Relaxed surfaces of Mg2CuZn3 (P63/mmc)

Miller indices refer to the conventional cell with roughly a = 5.1 Å, c = 16.6 Å. A slab's termination, or an adsorbate's site, needn't be the most stable one. Unless it was free, the lattice is the bulk crystal's, which may come from another functional.

A (10-10) slab (8 Cu, 16 Mg and 24 Zn atoms), relaxed in RPBE:
48
Lattice="5.1993 0 0 0 17.0082 0 0 0 23.3255" pbc="T T F"
Zn 2.6 8.575 7.159
Mg 0 10.019 7.306
Mg 0 6.899 7.369
Zn 1.267 4.314 7.935
Zn 3.932 4.314 7.935
Zn 0 12.667 8.451
Cu 2.6 6.426 8.707
Mg 2.6 11.135 8.665
Mg 2.6 14.338 8.672
Cu 2.6 2.192 8.865
Zn 1.335 16.991 9.168
Zn 3.864 16.991 9.168
Zn 1.307 8.485 9.557
Zn 3.892 8.485 9.557
Mg 0 2.594 10.004
Cu 0 14.879 9.969
Zn 2.6 4.319 10.246
Mg 0 5.865 10.31
Cu 0 10.577 10.259
Zn 1.295 12.744 10.836
Zn 3.904 12.744 10.836
Zn 0 17.004 11.47
Mg 2.6 1.654 11.635
Mg 2.6 15.395 11.561
Mg 2.6 10.158 11.691
Mg 2.6 6.89 11.765
Zn 0 8.5 11.856
Zn 1.295 4.24 12.49
Zn 3.904 4.24 12.49
Mg 0 14.369 13.016
Cu 0 2.073 13.066
Zn 2.6 12.823 13.08
Mg 0 11.098 13.322
Cu 0 6.375 13.356
Zn 1.307 16.989 13.769
Zn 3.892 16.989 13.769
Zn 1.335 8.487 14.158
Zn 3.864 8.487 14.158
Cu 2.6 10.697 14.461
Cu 2.6 14.93 14.618
Mg 2.6 2.631 14.661
Mg 2.6 5.834 14.653
Zn 0 4.163 14.875
Zn 1.267 12.819 15.391
Zn 3.932 12.819 15.391
Mg 0 1.515 16.02
Mg 0 15.404 15.957
Zn 2.6 0.071 16.167

A (10-10) slab with H added as an adsorbate (16 Cu, 1 H, 32 Mg and 48 Zn atoms), relaxed in RPBE with the first 54 atoms held:
97
Lattice="10.3987 0 0 0 17.0082 0 0 0 23.3255" pbc="T T F"
Zn 2.6 8.575 5.909
Zn 7.799 8.575 5.909
Mg 0 6.899 6.119
Mg 5.199 6.899 6.119
Mg 0 10.019 6.056
Mg 5.199 10.019 6.056
Zn 1.267 4.314 6.685
Zn 3.932 4.314 6.685
Zn 6.466 4.314 6.685
Zn 9.132 4.314 6.685
Zn 0 12.667 7.201
Zn 5.199 12.667 7.201
Mg 2.6 11.135 7.415
Mg 7.799 11.135 7.415
Mg 2.6 14.338 7.422
Mg 7.799 14.338 7.422
Cu 2.6 6.426 7.457
Cu 7.799 6.426 7.457
Cu 2.6 2.192 7.615
Cu 7.799 2.192 7.615
Zn 1.335 16.991 7.918
Zn 3.864 16.991 7.918
Zn 6.535 16.991 7.918
Zn 9.063 16.991 7.918
Zn 1.307 8.485 8.307
Zn 3.892 8.485 8.307
Zn 6.506 8.485 8.307
Zn 9.092 8.485 8.307
Cu 0 14.879 8.719
Cu 5.199 14.879 8.719
Mg 0 2.594 8.754
Mg 5.199 2.594 8.754
Zn 2.6 4.319 8.996
Zn 7.799 4.319 8.996
Cu 0 10.577 9.009
Cu 5.199 10.577 9.009
Mg 0 5.865 9.06
Mg 5.199 5.865 9.06
Zn 1.295 12.744 9.586
Zn 3.904 12.744 9.586
Zn 6.494 12.744 9.586
Zn 9.104 12.744 9.586
Zn 0 17.004 10.22
Zn 5.199 17.004 10.22
Mg 2.6 15.395 10.311
Mg 7.799 15.395 10.311
Mg 2.6 1.654 10.385
Mg 7.799 1.654 10.385
Mg 2.6 10.158 10.441
Mg 7.799 10.158 10.441
Mg 2.6 6.89 10.515
Mg 7.799 6.89 10.515
Zn 0 8.5 10.606
Zn 5.199 8.5 10.606
Zn 1.291 4.23 11.241
Zn 3.908 4.23 11.241
Zn 6.49 4.233 11.243
Zn 9.108 4.233 11.243
Cu 0.001 2.064 11.836
Cu 5.198 2.064 11.836
Zn 2.6 12.821 11.82
Zn 7.799 12.825 11.837
Mg 0.005 14.354 11.769
Mg 5.195 14.354 11.769
Cu 0.002 6.375 12.117
Cu 5.197 6.375 12.117
Mg 0.002 11.097 12.068
Mg 5.197 11.097 12.068
Zn 1.308 16.971 12.518
Zn 3.892 16.971 12.518
Zn 6.506 16.972 12.522
Zn 9.092 16.972 12.522
Zn 1.335 8.487 12.903
Zn 3.864 8.487 12.903
Zn 6.537 8.482 12.901
Zn 9.061 8.482 12.901
Cu 7.799 10.684 13.215
Cu 2.6 10.687 13.293
Cu 2.6 14.907 13.348
Mg 2.6 2.629 13.409
Mg 7.799 2.631 13.409
Mg 2.6 5.829 13.407
Mg 7.799 5.836 13.414
Cu 7.799 14.917 13.371
Zn 0.003 4.176 13.631
Zn 5.196 4.176 13.631
Zn 1.249 12.828 14.177
Zn 3.95 12.828 14.177
Zn 6.479 12.785 14.168
Zn 9.119 12.785 14.168
Mg 0.001 15.385 14.714
Mg 5.198 15.385 14.714
Mg 0.002 1.512 14.765
Mg 5.198 1.512 14.765
H 2.6 11.602 14.768
Zn 2.6 0.054 14.919
Zn 7.799 0.06 14.925

A (10-10) slab with H added as an adsorbate (16 Cu, 1 H, 32 Mg and 48 Zn atoms), relaxed in RPBE with the first 54 atoms held:
97
Lattice="10.3987 0 0 0 17.0082 0 0 0 23.3255" pbc="T T F"
Zn 2.6 8.575 5.909
Zn 7.799 8.575 5.909
Mg 0 6.899 6.119
Mg 5.199 6.899 6.119
Mg 0 10.019 6.056
Mg 5.199 10.019 6.056
Zn 1.267 4.314 6.685
Zn 3.932 4.314 6.685
Zn 6.466 4.314 6.685
Zn 9.132 4.314 6.685
Zn 0 12.667 7.201
Zn 5.199 12.667 7.201
Mg 2.6 11.135 7.415
Mg 7.799 11.135 7.415
Mg 2.6 14.338 7.422
Mg 7.799 14.338 7.422
Cu 2.6 6.426 7.457
Cu 7.799 6.426 7.457
Cu 2.6 2.192 7.615
Cu 7.799 2.192 7.615
Zn 1.335 16.991 7.918
Zn 3.864 16.991 7.918
Zn 6.535 16.991 7.918
Zn 9.063 16.991 7.918
Zn 1.307 8.485 8.307
Zn 3.892 8.485 8.307
Zn 6.506 8.485 8.307
Zn 9.092 8.485 8.307
Cu 0 14.879 8.719
Cu 5.199 14.879 8.719
Mg 0 2.594 8.754
Mg 5.199 2.594 8.754
Zn 2.6 4.319 8.996
Zn 7.799 4.319 8.996
Cu 0 10.577 9.009
Cu 5.199 10.577 9.009
Mg 0 5.865 9.06
Mg 5.199 5.865 9.06
Zn 1.295 12.744 9.586
Zn 3.904 12.744 9.586
Zn 6.494 12.744 9.586
Zn 9.104 12.744 9.586
Zn 0 17.004 10.22
Zn 5.199 17.004 10.22
Mg 2.6 15.395 10.311
Mg 7.799 15.395 10.311
Mg 2.6 1.654 10.385
Mg 7.799 1.654 10.385
Mg 2.6 10.158 10.441
Mg 7.799 10.158 10.441
Mg 2.6 6.89 10.515
Mg 7.799 6.89 10.515
Zn 0 8.5 10.606
Zn 5.199 8.5 10.606
Zn 3.916 4.246 11.226
Zn 6.483 4.246 11.226
Zn 1.302 4.238 11.284
Zn 9.097 4.238 11.284
Cu 0 2.086 11.829
Cu 5.199 2.076 11.818
Zn 2.597 12.845 11.829
Zn 7.801 12.845 11.829
Mg 0 14.381 11.763
Mg 5.199 14.37 11.759
Cu 0 6.396 12.133
Cu 5.199 6.389 12.106
Mg 0 11.104 12.072
Mg 5.199 11.107 12.071
Zn 1.312 0.01 12.531
Zn 9.087 0.01 12.531
Zn 3.898 16.98 12.511
Zn 6.501 16.98 12.511
Zn 1.338 8.497 12.915
Zn 3.865 8.503 12.906
Zn 6.533 8.503 12.906
Zn 9.06 8.497 12.915
Cu 2.601 10.706 13.199
Cu 7.798 10.706 13.199
Mg 2.674 2.617 13.347
Mg 7.724 2.617 13.347
Mg 2.651 5.867 13.404
Mg 7.747 5.867 13.404
Cu 2.584 14.947 13.376
Cu 7.815 14.947 13.376
Zn 5.199 4.187 13.637
Zn 0 4.27 13.603
Zn 1.265 12.821 14.137
Zn 3.935 12.835 14.13
Zn 6.464 12.835 14.13
Zn 9.134 12.821 14.137
Mg 0 15.411 14.71
Mg 5.199 15.413 14.71
Mg 0 1.539 14.759
Mg 5.199 1.529 14.796
Zn 2.602 0.106 14.921
Zn 7.797 0.106 14.921
H 0 3.519 15.091

A (10-10) slab with H added as an adsorbate (16 Cu, 1 H, 32 Mg and 48 Zn atoms), relaxed in RPBE with the first 54 atoms held:
97
Lattice="10.3987 0 0 0 17.0082 0 0 0 23.3255" pbc="T T F"
Zn 2.6 8.575 5.909
Zn 7.799 8.575 5.909
Mg 0 6.899 6.119
Mg 5.199 6.899 6.119
Mg 0 10.019 6.056
Mg 5.199 10.019 6.056
Zn 1.267 4.314 6.685
Zn 3.932 4.314 6.685
Zn 6.466 4.314 6.685
Zn 9.132 4.314 6.685
Zn 0 12.667 7.201
Zn 5.199 12.667 7.201
Mg 2.6 11.135 7.415
Mg 7.799 11.135 7.415
Mg 2.6 14.338 7.422
Mg 7.799 14.338 7.422
Cu 2.6 6.426 7.457
Cu 7.799 6.426 7.457
Cu 2.6 2.192 7.615
Cu 7.799 2.192 7.615
Zn 1.335 16.991 7.918
Zn 3.864 16.991 7.918
Zn 6.535 16.991 7.918
Zn 9.063 16.991 7.918
Zn 1.307 8.485 8.307
Zn 3.892 8.485 8.307
Zn 6.506 8.485 8.307
Zn 9.092 8.485 8.307
Cu 0 14.879 8.719
Cu 5.199 14.879 8.719
Mg 0 2.594 8.754
Mg 5.199 2.594 8.754
Zn 2.6 4.319 8.996
Zn 7.799 4.319 8.996
Cu 0 10.577 9.009
Cu 5.199 10.577 9.009
Mg 0 5.865 9.06
Mg 5.199 5.865 9.06
Zn 1.295 12.744 9.586
Zn 3.904 12.744 9.586
Zn 6.494 12.744 9.586
Zn 9.104 12.744 9.586
Zn 0 17.004 10.22
Zn 5.199 17.004 10.22
Mg 2.6 15.395 10.311
Mg 7.799 15.395 10.311
Mg 2.6 1.654 10.385
Mg 7.799 1.654 10.385
Mg 2.6 10.158 10.441
Mg 7.799 10.158 10.441
Mg 2.6 6.89 10.515
Mg 7.799 6.89 10.515
Zn 0 8.5 10.606
Zn 5.199 8.5 10.606
Zn 1.29 4.242 11.242
Zn 3.905 4.241 11.242
Zn 6.49 4.244 11.239
Zn 9.105 4.241 11.258
Cu 0.003 2.078 11.82
Cu 5.193 2.077 11.817
Zn 2.602 12.817 11.824
Zn 7.804 12.83 11.837
Mg 0.009 14.371 11.756
Mg 5.194 14.368 11.767
Cu 0.004 6.379 12.116
Cu 5.199 6.381 12.111
Mg -0.001 11.101 12.078
Mg 5.201 11.098 12.075
Zn 1.317 16.985 12.472
Zn 3.883 17 12.528
Zn 6.502 17.001 12.521
Zn 9.105 16.992 12.57
Zn 1.336 8.488 12.91
Zn 3.863 8.488 12.907
Zn 6.536 8.485 12.911
Zn 9.06 8.486 12.904
Cu 2.598 10.694 13.207
Cu 7.797 10.696 13.21
Cu 2.601 14.926 13.318
Mg 2.614 2.649 13.382
Mg 7.778 2.649 13.414
Mg 2.603 5.845 13.422
Mg 7.796 5.843 13.418
Cu 7.798 14.937 13.393
Zn 5.198 4.183 13.631
Zn 0.007 4.195 13.653
Zn 1.268 12.827 14.138
Zn 3.936 12.818 14.135
Zn 6.467 12.82 14.149
Zn 9.135 12.824 14.155
Mg 10.384 1.535 14.729
Mg 0.034 15.41 14.693
Mg 5.203 15.397 14.719
Mg 5.188 1.54 14.783
Zn 2.671 0.035 14.915
Zn 7.747 0.084 14.923
H 1.091 0.04 15.718

A (10-10) slab with H added as an adsorbate (16 Cu, 1 H, 32 Mg and 48 Zn atoms), relaxed in RPBE with the first 54 atoms held:
97
Lattice="10.3987 0 0 0 17.0082 0 0 0 23.3255" pbc="T T F"
Zn 2.6 8.575 5.909
Zn 7.799 8.575 5.909
Mg 0 6.899 6.119
Mg 5.199 6.899 6.119
Mg 0 10.019 6.056
Mg 5.199 10.019 6.056
Zn 1.267 4.314 6.685
Zn 3.932 4.314 6.685
Zn 6.466 4.314 6.685
Zn 9.132 4.314 6.685
Zn 0 12.667 7.201
Zn 5.199 12.667 7.201
Mg 2.6 11.135 7.415
Mg 7.799 11.135 7.415
Mg 2.6 14.338 7.422
Mg 7.799 14.338 7.422
Cu 2.6 6.426 7.457
Cu 7.799 6.426 7.457
Cu 2.6 2.192 7.615
Cu 7.799 2.192 7.615
Zn 1.335 16.991 7.918
Zn 3.864 16.991 7.918
Zn 6.535 16.991 7.918
Zn 9.063 16.991 7.918
Zn 1.307 8.485 8.307
Zn 3.892 8.485 8.307
Zn 6.506 8.485 8.307
Zn 9.092 8.485 8.307
Cu 0 14.879 8.719
Cu 5.199 14.879 8.719
Mg 0 2.594 8.754
Mg 5.199 2.594 8.754
Zn 2.6 4.319 8.996
Zn 7.799 4.319 8.996
Cu 0 10.577 9.009
Cu 5.199 10.577 9.009
Mg 0 5.865 9.06
Mg 5.199 5.865 9.06
Zn 1.295 12.744 9.586
Zn 3.904 12.744 9.586
Zn 6.494 12.744 9.586
Zn 9.104 12.744 9.586
Zn 0 17.004 10.22
Zn 5.199 17.004 10.22
Mg 2.6 15.395 10.311
Mg 7.799 15.395 10.311
Mg 2.6 1.654 10.385
Mg 7.799 1.654 10.385
Mg 2.6 10.158 10.441
Mg 7.799 10.158 10.441
Mg 2.6 6.89 10.515
Mg 7.799 6.89 10.515
Zn 0 8.5 10.606
Zn 5.199 8.5 10.606
Zn 1.291 4.228 11.238
Zn 3.908 4.228 11.238
Zn 6.493 4.235 11.245
Zn 9.105 4.235 11.245
Cu 5.201 2.071 11.822
Cu 10.397 2.071 11.822
Zn 2.6 12.787 11.841
Zn 7.799 12.828 11.829
Mg 0.005 14.368 11.762
Mg 5.195 14.368 11.762
Cu 5.212 6.363 12.135
Cu 10.386 6.363 12.135
Mg 5.201 11.108 12.054
Mg 10.397 11.108 12.054
Zn 1.307 16.989 12.519
Zn 3.892 16.989 12.519
Zn 6.507 16.987 12.517
Zn 9.091 16.987 12.517
Zn 1.309 8.441 12.868
Zn 3.89 8.441 12.868
Zn 6.542 8.488 12.914
Zn 9.056 8.488 12.914
Cu 2.6 10.691 13.226
Cu 7.799 10.699 13.205
Cu 2.6 14.926 13.343
Mg 2.6 2.625 13.409
Mg 7.799 2.632 13.414
Mg 2.6 5.784 13.395
Mg 7.799 5.837 13.423
Cu 7.799 14.932 13.369
Zn 0 4.164 13.634
Zn 5.199 4.164 13.634
H 2.6 9.26 14.069
Zn 1.259 12.834 14.134
Zn 3.94 12.834 14.134
Zn 6.467 12.818 14.147
Zn 9.131 12.818 14.147
Mg -0.001 15.403 14.709
Mg 5.2 15.403 14.709
Mg 0.001 1.518 14.776
Mg 5.198 1.518 14.776
Zn 2.6 0.062 14.92
Zn 7.799 0.068 14.929

A (10-10) slab with CH3 added as an adsorbate (1 C, 16 Cu, 3 H, 32 Mg and 48 Zn atoms), relaxed in RPBE with the first 54 atoms held:
100
Lattice="10.3987 0 0 0 17.0082 0 0 0 23.3255" pbc="T T F"
Zn 2.6 8.575 5.909
Zn 7.799 8.575 5.909
Mg 0 6.899 6.119
Mg 5.199 6.899 6.119
Mg 0 10.019 6.056
Mg 5.199 10.019 6.056
Zn 1.267 4.314 6.685
Zn 3.932 4.314 6.685
Zn 6.466 4.314 6.685
Zn 9.132 4.314 6.685
Zn 0 12.667 7.201
Zn 5.199 12.667 7.201
Mg 2.6 11.135 7.415
Mg 7.799 11.135 7.415
Mg 2.6 14.338 7.422
Mg 7.799 14.338 7.422
Cu 2.6 6.426 7.457
Cu 7.799 6.426 7.457
Cu 2.6 2.192 7.615
Cu 7.799 2.192 7.615
Zn 1.335 16.991 7.918
Zn 3.864 16.991 7.918
Zn 6.535 16.991 7.918
Zn 9.063 16.991 7.918
Zn 1.307 8.485 8.307
Zn 3.892 8.485 8.307
Zn 6.506 8.485 8.307
Zn 9.092 8.485 8.307
Cu 0 14.879 8.719
Cu 5.199 14.879 8.719
Mg 0 2.594 8.754
Mg 5.199 2.594 8.754
Zn 2.6 4.319 8.996
Zn 7.799 4.319 8.996
Cu 0 10.577 9.009
Cu 5.199 10.577 9.009
Mg 0 5.865 9.06
Mg 5.199 5.865 9.06
Zn 1.295 12.744 9.586
Zn 3.904 12.744 9.586
Zn 6.494 12.744 9.586
Zn 9.104 12.744 9.586
Zn 0 17.004 10.22
Zn 5.199 17.004 10.22
Mg 2.6 15.395 10.311
Mg 7.799 15.395 10.311
Mg 2.6 1.654 10.385
Mg 7.799 1.654 10.385
Mg 2.6 10.158 10.441
Mg 7.799 10.158 10.441
Mg 2.6 6.89 10.515
Mg 7.799 6.89 10.515
Zn 0 8.5 10.606
Zn 5.199 8.5 10.606
Zn 1.291 4.24 11.238
Zn 3.908 4.24 11.238
Zn 6.49 4.249 11.244
Zn 9.107 4.249 11.244
Mg 0.004 14.37 11.744
Mg 5.196 14.37 11.745
Cu 5.202 2.073 11.777
Cu 10.395 2.073 11.778
Zn 2.6 12.824 11.826
Zn 7.799 12.814 11.82
Cu 0.005 6.38 12.113
Cu 5.193 6.38 12.113
Mg 0.002 11.098 12.068
Mg 5.197 11.098 12.069
Zn 6.512 16.989 12.483
Zn 9.084 16.988 12.482
Zn 1.309 0.012 12.637
Zn 3.889 0.013 12.638
Zn 1.337 8.485 12.909
Zn 3.862 8.485 12.908
Zn 6.535 8.486 12.899
Zn 9.063 8.486 12.899
Cu 2.599 10.696 13.206
Cu 7.799 10.686 13.201
Cu 2.599 14.928 13.349
Cu 7.798 14.922 13.332
Mg 2.599 2.645 13.387
Mg 7.798 2.669 13.373
Mg 2.599 5.837 13.421
Mg 7.799 5.847 13.414
Zn 0.009 4.191 13.635
Zn 5.19 4.192 13.636
Zn 1.261 12.831 14.137
Zn 3.938 12.831 14.137
Zn 6.469 12.795 14.124
Zn 9.128 12.795 14.124
Mg 5.287 1.555 14.697
Mg 10.308 1.555 14.696
Mg 5.304 15.374 14.668
Mg 10.291 15.374 14.666
Zn 7.798 0.078 14.916
Zn 2.597 16.888 15.07
C 2.575 0.147 17.087
H 2.509 1.212 17.347
H 1.712 16.632 17.524
H 3.491 16.742 17.531

A (10-10) slab with CH3 added as an adsorbate (1 C, 16 Cu, 3 H, 32 Mg and 48 Zn atoms), relaxed in RPBE with the first 54 atoms held:
100
Lattice="10.3987 0 0 0 17.0082 0 0 0 23.3255" pbc="T T F"
Zn 2.6 8.575 5.909
Zn 7.799 8.575 5.909
Mg 0 6.899 6.119
Mg 5.199 6.899 6.119
Mg 0 10.019 6.056
Mg 5.199 10.019 6.056
Zn 1.267 4.314 6.685
Zn 3.932 4.314 6.685
Zn 6.466 4.314 6.685
Zn 9.132 4.314 6.685
Zn 0 12.667 7.201
Zn 5.199 12.667 7.201
Mg 2.6 11.135 7.415
Mg 7.799 11.135 7.415
Mg 2.6 14.338 7.422
Mg 7.799 14.338 7.422
Cu 2.6 6.426 7.457
Cu 7.799 6.426 7.457
Cu 2.6 2.192 7.615
Cu 7.799 2.192 7.615
Zn 1.335 16.991 7.918
Zn 3.864 16.991 7.918
Zn 6.535 16.991 7.918
Zn 9.063 16.991 7.918
Zn 1.307 8.485 8.307
Zn 3.892 8.485 8.307
Zn 6.506 8.485 8.307
Zn 9.092 8.485 8.307
Cu 0 14.879 8.719
Cu 5.199 14.879 8.719
Mg 0 2.594 8.754
Mg 5.199 2.594 8.754
Zn 2.6 4.319 8.996
Zn 7.799 4.319 8.996
Cu 0 10.577 9.009
Cu 5.199 10.577 9.009
Mg 0 5.865 9.06
Mg 5.199 5.865 9.06
Zn 1.295 12.744 9.586
Zn 3.904 12.744 9.586
Zn 6.494 12.744 9.586
Zn 9.104 12.744 9.586
Zn 0 17.004 10.22
Zn 5.199 17.004 10.22
Mg 2.6 15.395 10.311
Mg 7.799 15.395 10.311
Mg 2.6 1.654 10.385
Mg 7.799 1.654 10.385
Mg 2.6 10.158 10.441
Mg 7.799 10.158 10.441
Mg 2.6 6.89 10.515
Mg 7.799 6.89 10.515
Zn 0 8.5 10.606
Zn 5.199 8.5 10.606
Zn 3.916 4.241 11.218
Zn 6.483 4.241 11.218
Zn 1.299 4.254 11.316
Zn 9.1 4.254 11.315
Cu 5.199 2.071 11.818
Zn 2.598 12.841 11.83
Zn 7.8 12.842 11.83
Mg 0 14.375 11.764
Mg 5.199 14.367 11.758
Cu 0 2.097 11.894
Cu 0 6.387 12.145
Cu 5.199 6.389 12.094
Mg 0 11.1 12.074
Mg 5.199 11.107 12.073
Zn 1.312 16.998 12.519
Zn 3.898 16.974 12.511
Zn 6.5 16.974 12.512
Zn 9.086 16.997 12.519
Zn 1.336 8.486 12.921
Zn 3.865 8.507 12.899
Zn 6.534 8.507 12.899
Zn 9.062 8.487 12.92
Cu 2.597 10.703 13.201
Cu 7.802 10.703 13.201
Mg 2.686 2.601 13.329
Mg 7.712 2.6 13.328
Mg 2.677 5.868 13.384
Mg 7.722 5.869 13.385
Cu 2.589 14.943 13.379
Cu 7.809 14.943 13.38
Zn 5.2 4.183 13.633
Zn -0.001 4.227 13.676
Zn 1.265 12.822 14.14
Zn 3.935 12.83 14.133
Zn 6.465 12.83 14.133
Zn 9.134 12.822 14.14
Mg -0.001 1.554 14.747
Mg 0 15.419 14.711
Mg 5.199 15.406 14.708
Mg 5.199 1.521 14.792
Zn 2.589 0.105 14.92
Zn 7.809 0.104 14.92
C 10.387 3.868 15.77
H 0.038 4.914 16.105
H 0.864 3.376 16.229
H 9.465 3.455 16.214
